Relaxed surfaces of Ir13Co5Mn2 (Cm)

Miller indices refer to the conventional cell with roughly a = 9.3 Å, b = 5.4 Å, c = 10.9 Å, beta = 98.2°. A slab's termination, or an adsorbate's site, needn't be the most stable one. Unless it was free, the lattice is the bulk crystal's, which may come from another functional.

A (001) slab (10 Co, 26 Ir and 4 Mn atoms, net moment 2.9 μB), relaxed in RPBE with the first 24 atoms held:
40
Lattice="5.3964 0 0 2.6805 4.6837 0 0 0 33.829" pbc="T T F"
Ir 2.704 1.568 11.591
Ir 5.388 1.565 11.564
Ir 4.035 3.9 11.564
Ir 6.735 3.905 11.587
Co 1.348 0.782 13.681
Co 4.058 0.785 13.692
Co 2.697 3.132 13.692
Co 5.387 3.124 13.704
Ir 0.003 0.002 15.786
Ir 2.7 0.012 15.797
Ir 1.352 2.337 15.797
Ir 4.034 2.339 15.782
Co 2.7 1.565 18.037
Ir 6.731 3.903 18.032
Ir 5.404 1.562 18.063
Ir 4.04 3.915 18.063
Mn 1.331 0.772 20.213
Ir 4.009 0.77 20.219
Ir 2.66 3.097 20.219
Mn 5.36 3.108 20.232
Ir 6.674 2.31 22.435
Ir 5.32 4.645 22.435
Ir 3.989 2.313 22.463
Ir 8.02 4.651 22.458
Co 1.41 0.818 7.226
Ir 4.126 0.822 7.229
Ir 5.428 3.148 7.207
Ir 2.763 3.173 7.229
Mn 0.039 0.023 9.319
Ir 2.717 0.021 9.347
Ir 1.368 2.348 9.347
Mn 4.066 2.358 9.34
Co 2.631 1.526 24.58
Co 5.348 1.517 24.59
Co 3.973 3.888 24.59
Co 6.68 3.873 24.592
Ir 1.289 0.747 26.647
Ir 3.989 0.747 26.638
Ir 2.629 3.091 26.638
Ir 5.328 3.09 26.628

A (001) slab with N added as an adsorbate (10 Co, 26 Ir, 4 Mn and 1 N atoms, net moment 2.9 μB), relaxed in RPBE with the first 32 atoms held:
41
Lattice="5.3964 0 0 2.6805 4.6837 0 0 0 33.829" pbc="T T F"
Ir 1.289 0.747 5.932
Ir 3.989 0.747 5.941
Ir 2.629 3.091 5.941
Ir 5.328 3.09 5.951
Co 2.631 1.526 7.999
Co 5.348 1.517 7.989
Co 3.973 3.888 7.989
Co 6.68 3.873 7.987
Ir 3.989 2.313 10.116
Ir 6.674 2.31 10.144
Ir 5.32 4.645 10.144
Ir 8.02 4.651 10.121
Mn 5.36 3.108 12.347
Mn 1.331 0.772 12.366
Ir 4.009 0.77 12.36
Ir 2.66 3.097 12.36
Co 2.7 1.565 14.542
Ir 5.404 1.562 14.516
Ir 4.04 3.915 14.516
Ir 6.731 3.903 14.547
Ir 0.003 0.002 16.793
Ir 2.7 0.012 16.782
Ir 1.352 2.337 16.782
Ir 4.034 2.339 16.797
Co 1.348 0.782 18.898
Co 4.058 0.785 18.887
Co 2.697 3.132 18.887
Co 5.387 3.124 18.875
Ir 2.704 1.568 20.988
Ir 5.388 1.565 21.015
Ir 4.035 3.9 21.015
Ir 6.735 3.905 20.992
Mn 0.018 0.01 23.245
Ir 2.7 0.022 23.236
Ir 1.359 2.33 23.236
Mn 4.045 2.346 23.192
Co 1.36 0.788 25.33
Ir 4.077 0.755 25.43
Ir 2.682 3.163 25.429
Ir 5.446 3.156 25.419
N 4.076 2.363 26.556

A (001) slab with N added as an adsorbate (10 Co, 26 Ir, 4 Mn and 1 N atoms, net moment 0.9 μB), relaxed in RPBE with the first 32 atoms held:
41
Lattice="5.3964 0 0 2.6805 4.6837 0 0 0 33.829" pbc="T T F"
Ir 1.289 0.747 5.932
Ir 3.989 0.747 5.941
Ir 2.629 3.091 5.941
Ir 5.328 3.09 5.951
Co 2.631 1.526 7.999
Co 5.348 1.517 7.989
Co 3.973 3.888 7.989
Co 6.68 3.873 7.987
Ir 3.989 2.313 10.116
Ir 6.674 2.31 10.144
Ir 5.32 4.645 10.144
Ir 8.02 4.651 10.121
Mn 5.36 3.108 12.347
Mn 1.331 0.772 12.366
Ir 4.009 0.77 12.36
Ir 2.66 3.097 12.36
Co 2.7 1.565 14.542
Ir 5.404 1.562 14.516
Ir 4.04 3.915 14.516
Ir 6.731 3.903 14.547
Ir 0.003 0.002 16.793
Ir 2.7 0.012 16.782
Ir 1.352 2.337 16.782
Ir 4.034 2.339 16.797
Co 1.348 0.782 18.898
Co 4.058 0.785 18.887
Co 2.697 3.132 18.887
Co 5.387 3.124 18.875
Ir 2.704 1.568 20.988
Ir 5.388 1.565 21.015
Ir 4.035 3.9 21.015
Ir 6.735 3.905 20.992
Mn 0.02 0.009 23.218
Ir 2.716 0.012 23.234
Ir 1.359 2.35 23.235
Mn 4.055 2.353 23.228
Ir 5.408 3.136 25.338
Co 1.393 0.806 25.391
Ir 2.717 3.091 25.446
Ir 4.03 0.826 25.451
N 0.122 0.072 26.464

A (001) slab with O added as an adsorbate (10 Co, 26 Ir, 4 Mn and 1 O atoms, net moment 0.7 μB), relaxed in RPBE with the first 32 atoms held:
41
Lattice="5.3964 0 0 2.6805 4.6837 0 0 0 33.829" pbc="T T F"
Ir 1.289 0.747 5.932
Ir 3.989 0.747 5.941
Ir 2.629 3.091 5.941
Ir 5.328 3.09 5.951
Co 2.631 1.526 7.999
Co 5.348 1.517 7.989
Co 3.973 3.888 7.989
Co 6.68 3.873 7.987
Ir 3.989 2.313 10.116
Ir 6.674 2.31 10.144
Ir 5.32 4.645 10.144
Ir 8.02 4.651 10.121
Mn 5.36 3.108 12.347
Mn 1.331 0.772 12.366
Ir 4.009 0.77 12.36
Ir 2.66 3.097 12.36
Co 2.7 1.565 14.542
Ir 5.404 1.562 14.516
Ir 4.04 3.915 14.516
Ir 6.731 3.903 14.547
Ir 0.003 0.002 16.793
Ir 2.7 0.012 16.782
Ir 1.352 2.337 16.782
Ir 4.034 2.339 16.797
Co 1.348 0.782 18.898
Co 4.058 0.785 18.887
Co 2.697 3.132 18.887
Co 5.387 3.124 18.875
Ir 2.704 1.568 20.988
Ir 5.388 1.565 21.015
Ir 4.035 3.9 21.015
Ir 6.735 3.905 20.992
Mn 0.014 0.008 23.233
Ir 2.716 0.017 23.232
Ir 1.362 2.348 23.233
Mn 4.048 2.347 23.216
Ir 5.398 3.131 25.331
Co 1.394 0.809 25.385
Ir 4.001 0.832 25.443
Ir 2.708 3.061 25.443
O 0.113 0.066 26.565

A (001) slab with O added as an adsorbate (10 Co, 26 Ir, 4 Mn and 1 O atoms, net moment 2.3 μB), relaxed in RPBE with the first 32 atoms held:
41
Lattice="5.3964 0 0 2.6805 4.6837 0 0 0 33.829" pbc="T T F"
Ir 1.289 0.747 5.932
Ir 3.989 0.747 5.941
Ir 2.629 3.091 5.941
Ir 5.328 3.09 5.951
Co 2.631 1.526 7.999
Co 5.348 1.517 7.989
Co 3.973 3.888 7.989
Co 6.68 3.873 7.987
Ir 3.989 2.313 10.116
Ir 6.674 2.31 10.144
Ir 5.32 4.645 10.144
Ir 8.02 4.651 10.121
Mn 5.36 3.108 12.347
Mn 1.331 0.772 12.366
Ir 4.009 0.77 12.36
Ir 2.66 3.097 12.36
Co 2.7 1.565 14.542
Ir 5.404 1.562 14.516
Ir 4.04 3.915 14.516
Ir 6.731 3.903 14.547
Ir 0.003 0.002 16.793
Ir 2.7 0.012 16.782
Ir 1.352 2.337 16.782
Ir 4.034 2.339 16.797
Co 1.348 0.782 18.898
Co 4.058 0.785 18.887
Co 2.697 3.132 18.887
Co 5.387 3.124 18.875
Ir 2.704 1.568 20.988
Ir 5.388 1.565 21.015
Ir 4.035 3.9 21.015
Ir 6.735 3.905 20.992
Mn 0.041 0.029 23.243
Ir 2.731 0.039 23.225
Ir 1.366 2.357 23.237
Mn 4.061 2.374 23.221
Ir 4.134 0.873 25.314
Co 1.419 0.933 25.432
Ir 2.695 3.165 25.428
Ir 5.521 3.151 25.455
O 4.1 4.075 26.572

A (001) slab with O added as an adsorbate (10 Co, 26 Ir, 4 Mn and 1 O atoms, net moment 2.8 μB), relaxed in RPBE with the first 32 atoms held:
41
Lattice="5.3964 0 0 2.6805 4.6837 0 0 0 33.829" pbc="T T F"
Ir 1.289 0.747 5.932
Ir 3.989 0.747 5.941
Ir 2.629 3.091 5.941
Ir 5.328 3.09 5.951
Co 2.631 1.526 7.999
Co 5.348 1.517 7.989
Co 3.973 3.888 7.989
Co 6.68 3.873 7.987
Ir 3.989 2.313 10.116
Ir 6.674 2.31 10.144
Ir 5.32 4.645 10.144
Ir 8.02 4.651 10.121
Mn 5.36 3.108 12.347
Mn 1.331 0.772 12.366
Ir 4.009 0.77 12.36
Ir 2.66 3.097 12.36
Co 2.7 1.565 14.542
Ir 5.404 1.562 14.516
Ir 4.04 3.915 14.516
Ir 6.731 3.903 14.547
Ir 0.003 0.002 16.793
Ir 2.7 0.012 16.782
Ir 1.352 2.337 16.782
Ir 4.034 2.339 16.797
Co 1.348 0.782 18.898
Co 4.058 0.785 18.887
Co 2.697 3.132 18.887
Co 5.387 3.124 18.875
Ir 2.704 1.568 20.988
Ir 5.388 1.565 21.015
Ir 4.035 3.9 21.015
Ir 6.735 3.905 20.992
Mn 0.008 0.007 23.242
Ir 2.702 0.018 23.234
Ir 1.361 2.335 23.235
Mn 4.042 2.337 23.199
Co 1.362 0.785 25.322
Ir 4.069 0.737 25.432
Ir 5.428 3.147 25.404
Ir 2.661 3.163 25.432
O 4.064 2.356 26.672

A (001) slab (10 Co, 26 Ir and 4 Mn atoms, net moment 2.6 μB), relaxed in RPBE with the first 32 atoms held:
40
Lattice="5.3964 0 0 2.6805 4.6837 0 0 0 33.829" pbc="T T F"
Ir 1.289 0.747 5.932
Ir 3.989 0.747 5.941
Ir 2.629 3.091 5.941
Ir 5.328 3.09 5.951
Co 2.631 1.526 7.999
Co 5.348 1.517 7.989
Co 3.973 3.888 7.989
Co 6.68 3.873 7.987
Ir 3.989 2.313 10.116
Ir 6.674 2.31 10.144
Ir 5.32 4.645 10.144
Ir 8.02 4.651 10.121
Mn 5.36 3.108 12.347
Mn 1.331 0.772 12.366
Ir 4.009 0.77 12.36
Ir 2.66 3.097 12.36
Co 2.7 1.565 14.542
Ir 5.404 1.562 14.516
Ir 4.04 3.915 14.516
Ir 6.731 3.903 14.547
Ir 0.003 0.002 16.793
Ir 2.7 0.012 16.782
Ir 1.352 2.337 16.782
Ir 4.034 2.339 16.797
Co 1.348 0.782 18.898
Co 4.058 0.785 18.887
Co 2.697 3.132 18.887
Co 5.387 3.124 18.875
Ir 2.704 1.568 20.988
Ir 5.388 1.565 21.015
Ir 4.035 3.9 21.015
Ir 6.735 3.905 20.992
Mn 0.036 0.019 23.247
Ir 2.712 0.019 23.223
Ir 1.365 2.343 23.224
Mn 4.062 2.354 23.232
Co 1.4 0.809 25.336
Ir 4.12 0.818 25.337
Ir 2.758 3.167 25.337
Ir 5.423 3.141 25.356
